Relaxed structures: F-43m GaP(110) on P21/c LaTaO4(100)

2 cells of GaP(110) on 1 of LaTaO4(100), with [001] along [010]; the film is strained by +2.3% and +1.5% in the plane and −0.9% along its normal. The learned potential PET-MAD placed the film on the substrate, for up to three pairs of terminations. DFT then relaxed up to 6 Å on each side of the interface, with the rest of the substrate held and the rest of the film rigid, and the same atoms of each slab alone.

The interface (20 Ga, 12 La, 48 O, 20 P and 12 Ta atoms), relaxed in r2SCAN+rVV10:
112
Lattice="5.5612 0 0 0 7.7989 0 0 0 53.76" pbc="T T F"
O 0.044 1.826 6.977
O 2.738 5.723 6.978
O 2.841 1.549 7.293
O 5.502 5.449 7.293
La 4.105 3.585 7.59
La 4.237 7.484 7.597
Ta 1.314 1.712 8.405
Ta 1.468 5.61 8.406
O 1.811 3.674 8.499
O 0.972 7.573 8.495
O 5.115 2.254 9.426
O 3.227 6.155 9.428
O 2.341 1.475 10.137
O 0.441 5.376 10.138
O 4.637 0.027 11.027
Ta 4.073 1.917 11.046
O 3.706 3.927 11.029
Ta 4.27 5.817 11.047
O 5.506 2.197 12.308
O 2.836 6.096 12.308
La 1.271 0.104 12.356
La 1.509 4.004 12.356
O 2.873 1.884 12.649
O 5.469 5.783 12.649
O 0.092 0.253 14.4
O 2.689 4.153 14.4
La 4.052 2.033 14.693
O 0.056 3.839 14.742
La 4.29 5.932 14.693
O 2.725 7.739 14.742
Ta 1.301 0.177 16.005
O 1.86 2.111 16.011
Ta 1.479 4.077 16.005
O 0.921 6.011 16.011
O 5.09 0.714 16.855
O 3.252 4.613 16.855
O 0.471 3.814 17.661
O 2.31 7.713 17.661
Ta 4.082 0.451 18.511
O 3.702 2.416 18.506
Ta 4.26 4.35 18.511
O 4.64 6.316 18.506
O 5.506 0.688 19.774
La 1.509 2.494 19.823
O 2.836 4.587 19.774
La 1.271 6.394 19.823
O 2.873 0.375 20.116
O 5.469 4.274 20.116
O 2.689 2.643 21.867
O 0.092 6.543 21.867
La 4.052 0.524 22.16
O 0.056 2.33 22.209
La 4.29 4.423 22.16
O 2.725 6.23 22.209
O 1.847 0.579 23.481
Ta 1.461 2.501 23.496
O 0.918 4.473 23.531
Ta 1.373 6.369 23.511
O 3.273 2.931 24.324
O 2.988 6.057 24.608
O 0.207 6.867 25.025
O 0.383 2.211 25.104
O 3.787 0.648 26.041
Ta 4.122 2.637 26.047
Ta 4.071 6.443 26.126
O 4.667 4.543 26.203
La 1.328 0.646 26.881
O 2.495 2.832 26.954
O 2.482 6.323 27.147
O 5.279 2.41 27.768
La 1.053 4.547 27.758
O 5.271 6.672 27.792
P 3.055 0.66 29.487
Ga 4.471 2.476 29.585
P 3.353 4.538 29.604
Ga 4.453 6.616 29.597
P 0.509 2.59 31.365
Ga 1.91 4.544 31.447
P 0.509 6.505 31.363
Ga 1.869 0.651 31.472
P 3.298 0.647 33.34
Ga 4.662 2.604 33.297
Ga 4.665 6.49 33.297
P 3.283 4.548 33.351
Ga 1.874 0.647 35.223
P 0.5 2.597 35.223
Ga 1.874 4.547 35.223
P 0.5 6.497 35.223
P 3.281 0.648 37.127
Ga 4.655 2.597 37.127
P 3.281 4.547 37.127
Ga 4.655 6.497 37.127
Ga 1.874 0.647 39.031
P 0.5 2.597 39.031
Ga 1.874 4.547 39.031
P 0.5 6.497 39.031
P 3.281 0.648 40.935
Ga 4.655 2.597 40.935
P 3.281 4.547 40.935
Ga 4.655 6.497 40.935
Ga 1.862 0.647 42.817
P 0.478 2.597 42.849
Ga 1.862 4.547 42.817
P 0.478 6.497 42.849
P 3.285 0.645 44.735
P 3.285 4.545 44.735
Ga 4.653 2.595 44.803
Ga 4.653 6.495 44.803
Ga 1.493 0.643 46.228
Ga 1.493 4.542 46.228
P 0.36 2.591 46.814
P 0.36 6.491 46.814

The strained slab of F-43m GaP(110) alone (20 Ga and 20 P atoms), relaxed in r2SCAN+rVV10:
40
Lattice="5.5612 0 0 0 7.7989 0 0 0 30.72" pbc="T T F"
P 3.166 0.642 6.625
P 3.167 4.542 6.624
Ga 4.298 2.593 7.211
Ga 4.3 6.493 7.213
Ga 1.899 0.644 8.635
Ga 1.898 4.544 8.636
P 0.53 2.594 8.703
P 0.53 6.495 8.706
P 3.284 0.648 10.59
Ga 4.669 2.597 10.622
P 3.284 4.547 10.591
Ga 4.668 6.497 10.624
Ga 1.899 0.646 12.505
P 0.525 2.596 12.505
Ga 1.899 4.546 12.505
P 0.525 6.496 12.505
P 3.306 0.647 14.409
Ga 4.68 2.596 14.409
P 3.306 4.546 14.409
Ga 4.68 6.496 14.409
Ga 1.899 0.646 16.313
P 0.525 2.596 16.313
Ga 1.899 4.546 16.313
P 0.525 6.496 16.313
P 3.306 0.647 18.217
Ga 4.68 2.596 18.217
P 3.306 4.546 18.217
Ga 4.68 6.496 18.217
Ga 1.887 0.647 20.099
P 0.503 2.597 20.131
Ga 1.887 4.546 20.099
P 0.503 6.496 20.131
P 3.31 0.644 22.017
P 3.31 4.544 22.017
Ga 4.678 2.594 22.085
Ga 4.678 6.494 22.085
Ga 1.518 0.642 23.51
Ga 1.518 4.541 23.51
P 0.385 2.591 24.096
P 0.385 6.49 24.096
